Relaxed structures from a DFT study of Ge on Ga's site at the threading edge (a-type) dislocation in GaN (P63mc)

They can include metastable forms and reference structures, such as a clean host or a free molecule. Learned potentials proposed many of the starting structures, and made any amorphous part.

The defect in the dipole's cell (Ga339GeN340, charge -1), relaxed in r2SCAN:
680
Lattice="27.1054 0 -0.0001 1.511 27.6512 -0.0001 0 0 10.3674" pbc="T T T"
Ga 17.975 9.805 0.003
Ga 21.076 9.77 0.004
Ga 24.167 9.848 0.004
Ga 14.911 9.944 0.001
Ga 27.196 10.044 0.003
Ga 11.897 10.131 0
Ga 19.52 12.54 0.006
Ga 22.582 12.561 0.008
Ga 16.497 12.692 0.003
Ga 25.591 12.764 0.005
Ga 13.502 12.897 0.001
Ga 1.447 13.056 0.002
Ga 10.528 13.125 0.001
Ga 4.454 13.265 0.001
Ga 7.516 13.286 0.001
Ga 21.04 15.251 0.004
Ga 18.051 15.419 0.003
Ga 24.021 15.464 0.006
Ga 15.079 15.665 0.002
Ga 26.985 15.766 0.006
Ga 12.082 15.865 0.003
Ga 2.899 15.973 0.005
Ga 9.049 16.016 0.003
Ga 5.971 16.056 0.003
Ga 16.73 18.419 0.004
Ga 25.335 18.479 0.009
Ga 13.701 18.608 0.003
Ga 1.275 18.684 0.007
Ga 10.625 18.749 0.003
Ga 4.38 18.797 0.004
Ga 7.509 18.817 0.003
Ga 26.507 21.339 -0.001
Ga 2.658 21.491 0
Ga 9.119 21.544 -0.001
Ga 5.894 21.559 0
Ga 21.027 23.703 0.001
Ga 17.519 23.902 -0.001
Ga 24.552 23.917 -0.001
N 17.98 9.819 1.948
N 21.079 9.782 1.948
N 24.171 9.862 1.948
N 14.908 9.959 1.948
N 11.88 10.15 1.946
N 27.21 10.059 1.945
N 3.036 10.378 1.926
N 8.944 10.421 1.925
N 5.989 10.652 1.902
N 19.53 12.563 1.941
N 22.575 12.584 1.942
N 16.507 12.707 1.944
N 25.579 12.783 1.944
N 13.512 12.919 1.946
N 1.436 13.069 1.941
N 10.535 13.138 1.94
N 4.438 13.295 1.932
N 7.528 13.316 1.932
N 21.044 15.293 1.927
N 18.052 15.428 1.937
N 24.013 15.487 1.94
N 15.088 15.686 1.946
N 26.973 15.782 1.947
N 12.091 15.881 1.944
N 2.886 15.99 1.943
N 9.06 16.032 1.942
N 5.971 16.069 1.942
N 19.584 18.09 1.915
N 22.484 18.169 1.941
N 16.701 18.439 1.943
N 25.364 18.49 1.946
N 13.689 18.621 1.945
N 1.285 18.694 1.948
N 4.384 18.8 1.947
N 7.512 18.82 1.947
N 10.625 18.756 1.946
N 18.61 21.149 1.934
N 15.494 21.3 1.947
N 19.523 1.532 1.96
N 16.192 1.59 1.961
N 22.86 1.575 1.961
N 12.818 1.749 1.96
N 26.251 1.725 1.96
N 2.56 1.911 1.963
N 9.423 1.927 1.963
N 5.996 2.089 1.97
N 17.883 4.281 1.957
N 21.166 4.267 1.957
N 24.473 4.338 1.958
N 14.588 4.376 1.958
N 0.729 4.497 1.96
N 11.245 4.54 1.961
N 4.166 4.71 1.969
N 7.821 4.73 1.969
N 19.526 7.013 1.954
N 22.735 7.034 1.954
N 16.325 7.078 1.954
N 25.956 7.148 1.954
N 13.123 7.218 1.954
N 2.092 7.365 1.952
N 9.895 7.418 1.952
N 5.213 7.799 1.951
N 6.781 7.81 1.952
N 23.407 21.112 1.966
N 26.566 21.335 1.951
N 12.317 21.446 1.951
N 2.676 21.48 1.953
N 5.899 21.549 1.953
N 9.115 21.536 1.952
N 21.031 23.625 1.98
N 17.508 23.881 1.965
N 24.553 23.874 1.966
N 14.133 24.062 1.958
N 27.957 24.075 1.96
N 4.2 24.221 1.958
N 10.807 24.21 1.957
N 7.508 24.267 1.958
N 19.349 26.459 1.966
N 22.717 26.456 1.967
N 15.938 26.637 1.961
N 26.14 26.628 1.962
N 2.444 26.812 1.96
N 12.553 26.816 1.96
N 5.832 26.967 1.963
N 9.18 26.968 1.962
Ga 19.831 19.881 2.537
Ge 22.095 19.933 2.499
Ga 17.85 0.674 2.588
Ga 21.195 0.671 2.588
Ga 14.471 0.829 2.588
Ga 24.586 0.82 2.589
Ga 0.89 1 2.59
Ga 11.084 1.006 2.589
Ga 4.309 1.172 2.587
Ga 7.681 1.175 2.587
Ga 16.217 3.438 2.588
Ga 19.521 3.379 2.589
Ga 22.832 3.421 2.589
Ga 12.882 3.589 2.588
Ga 26.186 3.563 2.589
Ga 2.484 3.75 2.593
Ga 9.5 3.77 2.592
Ga 5.996 3.967 2.594
Ga 17.909 6.121 2.591
Ga 21.136 6.105 2.592
Ga 14.686 6.216 2.59
Ga 24.375 6.174 2.591
Ga 0.53 6.33 2.59
Ga 11.45 6.377 2.589
Ga 3.819 6.529 2.591
Ga 8.177 6.552 2.592
Ga 19.521 8.846 2.596
Ga 16.402 8.915 2.595
Ga 22.652 8.866 2.597
Ga 25.759 8.979 2.597
Ga 13.325 9.057 2.595
Ga 1.701 9.186 2.597
Ga 10.293 9.246 2.596
Ga 4.612 9.552 2.59
Ga 7.38 9.569 2.589
Ga 17.98 11.646 2.597
Ga 21.059 11.604 2.598
Ga 24.134 11.687 2.599
Ga 14.945 11.798 2.595
Ga 27.153 11.897 2.595
Ga 11.947 11.998 2.593
Ga 3.01 12.196 2.594
Ga 8.975 12.24 2.593
Ga 5.99 12.406 2.593
Ga 19.513 14.372 2.597
Ga 22.579 14.391 2.601
Ga 16.498 14.536 2.594
Ga 25.582 14.609 2.596
Ga 13.525 14.765 2.593
Ga 1.441 14.896 2.596
Ga 10.531 14.969 2.593
Ga 4.449 15.098 2.596
Ga 7.509 15.12 2.595
Ga 21.033 17.067 2.595
Ga 18.048 17.238 2.593
Ga 24.029 17.29 2.605
Ga 15.13 17.532 2.593
Ga 26.947 17.615 2.599
Ga 12.116 17.719 2.592
Ga 2.866 17.813 2.596
Ga 5.955 17.891 2.594
Ga 9.054 17.857 2.593
Ga 16.971 20.269 2.588
Ga 25.096 20.298 2.603
Ga 1.119 20.519 2.59
Ga 13.857 20.456 2.586
Ga 4.309 20.63 2.59
Ga 10.692 20.59 2.588
Ga 7.505 20.652 2.59
Ga 19.153 22.933 2.594
Ga 22.894 22.958 2.6
Ga 15.756 23.128 2.584
Ga 26.323 23.159 2.59
Ga 2.566 23.314 2.588
Ga 12.431 23.282 2.585
Ga 5.867 23.386 2.588
Ga 9.144 23.374 2.587
Ga 21.03 25.549 2.587
Ga 17.596 25.723 2.587
Ga 24.472 25.726 2.587
Ga 14.203 25.9 2.587
Ga 27.888 25.912 2.589
Ga 4.17 26.064 2.588
Ga 7.507 26.114 2.587
Ga 10.836 26.055 2.587
N 19.521 3.398 4.55
N 22.83 3.444 4.55
N 16.219 3.457 4.55
N 12.891 3.606 4.55
N 26.177 3.586 4.55
N 17.914 6.13 4.544
N 21.13 6.116 4.545
N 14.712 6.22 4.543
N 24.35 6.184 4.543
N 0.448 6.326 4.54
N 11.536 6.368 4.539
N 3.562 6.494 4.52
N 8.44 6.514 4.521
N 19.518 8.845 4.54
N 16.405 8.909 4.539
N 22.645 8.865 4.54
N 13.343 9.045 4.537
N 25.743 8.971 4.537
N 1.663 9.17 4.532
N 10.335 9.227 4.532
N 4.54 9.541 4.502
N 7.455 9.558 4.502
N 17.971 11.634 4.536
N 21.059 11.596 4.537
N 24.142 11.675 4.537
N 14.941 11.785 4.537
N 27.159 11.883 4.536
N 11.945 11.98 4.537
N 3.006 12.193 4.526
N 8.981 12.236 4.525
N 5.991 12.372 4.513
N 19.505 14.351 4.528
N 22.591 14.371 4.531
N 16.497 14.528 4.533
N 25.592 14.598 4.535
N 13.52 14.747 4.537
N 1.447 14.888 4.535
N 10.525 14.958 4.534
N 4.455 15.081 4.531
N 7.502 15.103 4.53
N 21.047 17.014 4.505
N 18.09 17.245 4.521
N 23.999 17.286 4.527
N 15.153 17.516 4.538
N 26.925 17.607 4.541
N 12.123 17.707 4.539
N 2.859 17.803 4.539
N 9.052 17.846 4.538
N 5.951 17.883 4.538
N 20.256 19.85 4.526
N 21.83 19.862 4.488
N 17.14 20.247 4.543
N 13.908 20.447 4.546
N 28.181 20.516 4.548
N 4.296 20.63 4.546
N 10.705 20.586 4.545
N 7.504 20.652 4.545
N 12.438 23.29 4.55
N 5.865 23.397 4.549
N 9.145 23.383 4.549
N 17.846 0.699 4.555
N 21.198 0.698 4.555
N 14.471 0.853 4.552
N 24.587 0.852 4.552
N 0.888 1.03 4.553
N 11.086 1.03 4.553
N 4.313 1.205 4.558
N 7.677 1.205 4.558
N 2.469 3.768 4.557
N 9.516 3.783 4.557
N 5.997 4.03 4.569
N 24.944 20.295 4.55
N 19.203 22.936 4.564
N 22.866 22.949 4.565
N 15.779 23.126 4.553
N 26.305 23.165 4.557
N 2.56 23.326 4.551
N 21.033 25.576 4.563
N 17.601 25.74 4.555
N 24.471 25.752 4.554
N 14.206 25.918 4.552
N 27.886 25.937 4.553
N 4.172 26.089 4.553
N 7.507 26.132 4.552
N 10.834 26.076 4.553
Ga 4.886 7.713 5.086
Ga 7.112 7.73 5.086
Ga 16.189 1.613 5.179
Ga 19.521 1.552 5.179
Ga 22.861 1.602 5.179
Ga 12.819 1.77 5.179
Ga 26.249 1.753 5.18
Ga 2.557 1.935 5.179
Ga 9.427 1.947 5.179
Ga 5.996 2.123 5.177
Ga 17.883 4.291 5.179
Ga 21.163 4.278 5.18
Ga 14.593 4.385 5.177
Ga 24.467 4.351 5.178
Ga 0.711 4.507 5.175
Ga 11.264 4.545 5.174
Ga 4.122 4.732 5.181
Ga 7.868 4.751 5.181
Ga 19.523 7.011 5.182
Ga 22.721 7.033 5.182
Ga 16.335 7.074 5.181
Ga 25.912 7.144 5.18
Ga 13.168 7.21 5.178
Ga 1.947 7.35 5.179
Ga 10.044 7.401 5.178
Ga 17.975 9.806 5.187
Ga 21.076 9.77 5.188
Ga 24.167 9.848 5.189
Ga 14.912 9.944 5.185
Ga 27.197 10.044 5.187
Ga 11.897 10.132 5.184
Ga 3.014 10.374 5.181
Ga 8.971 10.416 5.179
Ga 5.992 10.574 5.169
Ga 19.52 12.541 5.191
Ga 22.582 12.561 5.193
Ga 16.497 12.692 5.187
Ga 25.592 12.763 5.189
Ga 13.502 12.897 5.185
Ga 1.447 13.056 5.186
Ga 10.529 13.125 5.184
Ga 4.455 13.265 5.185
Ga 7.517 13.286 5.184
Ga 21.041 15.25 5.196
Ga 18.053 15.419 5.19
Ga 24.025 15.46 5.196
Ga 15.08 15.665 5.186
Ga 26.986 15.765 5.19
Ga 12.082 15.865 5.186
Ga 2.899 15.973 5.189
Ga 9.049 16.016 5.187
Ga 5.972 16.056 5.187
Ga 19.649 18.085 5.197
Ga 22.43 18.098 5.196
Ga 16.733 18.418 5.19
Ga 25.341 18.476 5.203
Ga 13.703 18.607 5.187
Ga 1.277 18.684 5.192
Ga 10.626 18.748 5.187
Ga 4.381 18.796 5.188
Ga 7.51 18.817 5.186
Ga 18.836 21.129 5.19
Ga 23.25 21.151 5.19
Ga 15.572 21.292 5.183
Ga 26.514 21.338 5.189
Ga 12.34 21.45 5.182
Ga 2.66 21.491 5.184
Ga 9.119 21.543 5.183
Ga 5.895 21.559 5.183
Ga 21.029 23.705 5.194
Ga 17.518 23.903 5.187
Ga 24.556 23.921 5.19
Ga 14.14 24.08 5.181
Ga 27.956 24.104 5.184
Ga 4.201 24.245 5.181
Ga 10.808 24.229 5.18
Ga 7.508 24.287 5.181
Ga 19.344 26.495 5.18
Ga 22.721 26.495 5.18
Ga 15.938 26.665 5.181
Ga 26.143 26.667 5.182
Ga 2.446 26.844 5.181
Ga 12.553 26.841 5.18
Ga 5.836 26.995 5.179
Ga 9.177 26.994 5.179
N 19.522 1.533 7.144
N 16.192 1.591 7.145
N 22.86 1.576 7.145
N 12.818 1.749 7.144
N 26.252 1.727 7.144
N 2.561 1.911 7.147
N 9.423 1.927 7.147
N 17.883 4.282 7.141
N 21.166 4.267 7.141
N 24.473 4.338 7.142
N 14.588 4.376 7.142
N 0.73 4.498 7.144
N 11.245 4.54 7.144
N 19.526 7.013 7.137
N 22.735 7.034 7.138
N 16.324 7.078 7.137
N 25.956 7.148 7.138
N 13.123 7.218 7.138
N 2.093 7.365 7.136
N 9.895 7.418 7.136
N 5.213 7.799 7.135
N 6.782 7.81 7.136
N 17.979 9.819 7.132
N 21.079 9.782 7.132
N 24.171 9.862 7.131
N 14.908 9.959 7.132
N 11.88 10.149 7.129
N 27.211 10.058 7.129
N 3.036 10.378 7.109
N 8.944 10.421 7.109
N 5.989 10.652 7.085
N 19.528 12.562 7.125
N 22.575 12.584 7.126
N 16.506 12.707 7.128
N 25.582 12.779 7.128
N 13.511 12.918 7.13
N 1.437 13.068 7.125
N 10.535 13.138 7.123
N 4.439 13.294 7.116
N 7.528 13.316 7.115
N 21.04 15.295 7.115
N 18.05 15.43 7.121
N 24.023 15.476 7.126
N 15.086 15.685 7.13
N 26.975 15.782 7.131
N 12.09 15.881 7.128
N 2.887 15.99 7.127
N 9.06 16.032 7.126
N 5.971 16.069 7.126
N 19.577 18.109 7.105
N 22.488 18.132 7.1
N 16.695 18.438 7.127
N 25.366 18.495 7.136
N 13.687 18.62 7.129
N 1.287 18.693 7.132
N 4.385 18.8 7.131
N 7.512 18.82 7.131
N 10.625 18.756 7.13
N 18.593 21.147 7.115
N 23.464 21.167 7.115
N 15.493 21.298 7.133
N 26.581 21.338 7.138
N 12.317 21.446 7.134
N 2.68 21.481 7.137
N 5.9 21.549 7.136
N 9.115 21.536 7.136
N 14.133 24.062 7.141
N 27.961 24.079 7.143
N 4.201 24.222 7.142
N 10.808 24.21 7.141
N 7.508 24.267 7.142
N 15.938 26.638 7.145
N 26.144 26.635 7.146
N 2.445 26.813 7.144
N 12.553 26.816 7.144
N 5.832 26.967 7.146
N 9.18 26.968 7.146
N 5.996 2.089 7.153
N 4.167 4.71 7.152
N 7.821 4.73 7.153
N 21.033 23.635 7.167
N 17.508 23.884 7.15
N 24.563 23.896 7.153
N 19.349 26.461 7.15
N 22.718 26.461 7.151
Ga 19.911 19.936 7.696
Ga 22.139 19.958 7.687
Ga 17.85 0.675 7.771
Ga 21.194 0.673 7.772
Ga 14.471 0.829 7.772
Ga 24.587 0.824 7.773
Ga 0.89 1.001 7.774
Ga 11.084 1.006 7.773
Ga 4.31 1.173 7.771
Ga 7.681 1.175 7.771
Ga 16.217 3.438 7.772
Ga 19.521 3.38 7.773
Ga 22.832 3.422 7.773
Ga 12.882 3.589 7.772
Ga 26.187 3.564 7.773
Ga 2.484 3.751 7.777
Ga 9.5 3.77 7.776
Ga 5.996 3.967 7.777
Ga 17.909 6.121 7.775
Ga 21.136 6.105 7.775
Ga 14.686 6.217 7.774
Ga 24.375 6.175 7.775
Ga 0.53 6.33 7.774
Ga 11.45 6.378 7.772
Ga 3.819 6.529 7.775
Ga 8.177 6.552 7.775
Ga 19.52 8.846 7.779
Ga 16.402 8.915 7.779
Ga 22.652 8.866 7.78
Ga 25.759 8.979 7.781
Ga 13.325 9.057 7.779
Ga 1.702 9.185 7.781
Ga 10.293 9.246 7.779
Ga 4.612 9.552 7.774
Ga 7.38 9.569 7.773
Ga 17.979 11.646 7.781
Ga 21.059 11.605 7.782
Ga 24.134 11.687 7.782
Ga 14.945 11.798 7.779
Ga 27.155 11.895 7.779
Ga 11.947 11.997 7.777
Ga 3.01 12.196 7.778
Ga 8.975 12.24 7.776
Ga 5.99 12.406 7.777
Ga 19.511 14.374 7.781
Ga 22.578 14.394 7.783
Ga 16.498 14.537 7.778
Ga 25.587 14.605 7.781
Ga 13.524 14.765 7.776
Ga 1.442 14.897 7.78
Ga 10.531 14.969 7.777
Ga 4.45 15.097 7.78
Ga 7.509 15.119 7.779
Ga 21.038 17.088 7.768
Ga 18.053 17.246 7.774
Ga 24.018 17.29 7.78
Ga 15.128 17.532 7.777
Ga 26.945 17.617 7.783
Ga 12.115 17.719 7.776
Ga 2.866 17.813 7.78
Ga 5.955 17.891 7.778
Ga 9.054 17.857 7.777
Ga 16.98 20.265 7.772
Ga 25.086 20.315 7.778
Ga 1.122 20.52 7.775
Ga 13.857 20.455 7.77
Ga 4.311 20.63 7.774
Ga 10.692 20.59 7.772
Ga 7.506 20.652 7.774
Ga 19.156 22.926 7.773
Ga 22.906 22.944 7.773
Ga 15.757 23.126 7.767
Ga 26.324 23.162 7.77
Ga 2.567 23.314 7.771
Ga 12.431 23.282 7.769
Ga 5.867 23.387 7.772
Ga 9.145 23.374 7.771
Ga 21.032 25.55 7.77
Ga 17.597 25.724 7.771
Ga 24.475 25.735 7.773
Ga 14.204 25.9 7.771
Ga 27.889 25.915 7.772
Ga 4.17 26.065 7.771
Ga 7.507 26.114 7.771
Ga 10.837 26.055 7.77
N 17.846 0.699 9.739
N 21.198 0.698 9.739
N 14.471 0.853 9.736
N 24.587 0.851 9.736
N 0.888 1.03 9.737
N 11.086 1.03 9.737
N 4.313 1.205 9.742
N 7.677 1.205 9.741
N 19.521 3.398 9.734
N 22.83 3.444 9.734
N 16.219 3.457 9.733
N 12.891 3.606 9.733
N 26.177 3.586 9.734
N 2.469 3.768 9.741
N 9.515 3.783 9.741
N 17.914 6.13 9.728
N 21.13 6.116 9.728
N 14.712 6.22 9.726
N 24.35 6.184 9.727
N 0.448 6.326 9.724
N 11.536 6.368 9.723
N 3.562 6.494 9.704
N 8.439 6.514 9.704
N 19.518 8.845 9.724
N 16.405 8.909 9.723
N 22.645 8.865 9.724
N 13.343 9.045 9.721
N 25.743 8.971 9.721
N 1.663 9.17 9.716
N 10.335 9.226 9.716
N 4.54 9.541 9.686
N 7.455 9.558 9.686
N 17.971 11.633 9.72
N 21.058 11.596 9.721
N 24.142 11.675 9.72
N 14.94 11.784 9.72
N 27.158 11.884 9.72
N 11.945 11.98 9.72
N 3.005 12.193 9.709
N 8.981 12.236 9.709
N 5.991 12.372 9.697
N 19.502 14.35 9.712
N 22.591 14.37 9.714
N 16.495 14.527 9.717
N 25.59 14.599 9.721
N 13.519 14.747 9.721
N 1.446 14.888 9.719
N 10.525 14.958 9.718
N 4.455 15.082 9.714
N 7.502 15.103 9.714
N 21.044 17.014 9.691
N 18.084 17.242 9.705
N 23.989 17.291 9.715
N 15.15 17.516 9.722
N 26.922 17.608 9.725
N 12.122 17.706 9.723
N 2.858 17.803 9.723
N 9.051 17.846 9.722
N 5.951 17.883 9.722
N 20.244 19.856 9.749
N 17.134 20.248 9.731
N 24.93 20.303 9.74
N 13.905 20.448 9.73
N 28.178 20.516 9.734
N 4.295 20.63 9.73
N 10.704 20.587 9.729
N 7.504 20.652 9.729
N 19.201 22.936 9.746
N 15.778 23.127 9.736
N 26.304 23.166 9.739
N 2.559 23.326 9.735
N 12.437 23.29 9.733
N 5.864 23.397 9.733
N 9.145 23.383 9.732
N 21.032 25.576 9.747
N 17.601 25.741 9.739
N 24.47 25.753 9.741
N 14.206 25.919 9.736
N 27.886 25.938 9.737
N 4.172 26.089 9.737
N 7.506 26.132 9.736
N 10.834 26.076 9.736
N 5.997 4.03 9.753
N 21.809 19.869 9.751
N 22.867 22.949 9.751
Ga 4.886 7.713 10.27
Ga 7.112 7.73 10.27
Ga 16.189 1.613 10.363
Ga 19.521 1.552 10.363
Ga 22.861 1.602 10.363
Ga 12.819 1.77 10.363
Ga 26.249 1.753 10.364
Ga 2.557 1.935 10.363
Ga 9.427 1.947 10.363
Ga 5.996 2.123 10.36
Ga 17.883 4.291 10.363
Ga 21.163 4.278 10.363
Ga 14.593 4.385 10.361
Ga 24.467 4.351 10.362
Ga 0.711 4.507 10.359
Ga 11.264 4.545 10.358
Ga 4.122 4.732 10.365
Ga 7.868 4.751 10.365
Ga 19.523 7.011 10.366
Ga 22.721 7.033 10.365
Ga 16.335 7.074 10.364
Ga 25.912 7.144 10.363
Ga 13.168 7.21 10.361
Ga 1.947 7.351 10.363
Ga 10.044 7.401 10.362
Ga 3.014 10.374 10.364
Ga 8.97 10.416 10.363
Ga 5.992 10.574 10.352
Ga 19.642 18.091 10.361
Ga 22.418 18.117 10.36
Ga 18.839 21.124 10.363
Ga 23.214 21.141 10.352
Ga 15.57 21.293 10.362
Ga 12.338 21.45 10.365
Ga 14.14 24.081 10.364
Ga 27.954 24.104 10.366
Ga 4.2 24.245 10.365
Ga 10.808 24.23 10.364
Ga 7.508 24.287 10.365
Ga 19.344 26.494 10.363
Ga 22.72 26.495 10.363
Ga 15.938 26.665 10.365
Ga 26.143 26.666 10.365
Ga 2.445 26.843 10.365
Ga 12.553 26.841 10.364
Ga 5.836 26.995 10.363
Ga 9.176 26.994 10.363
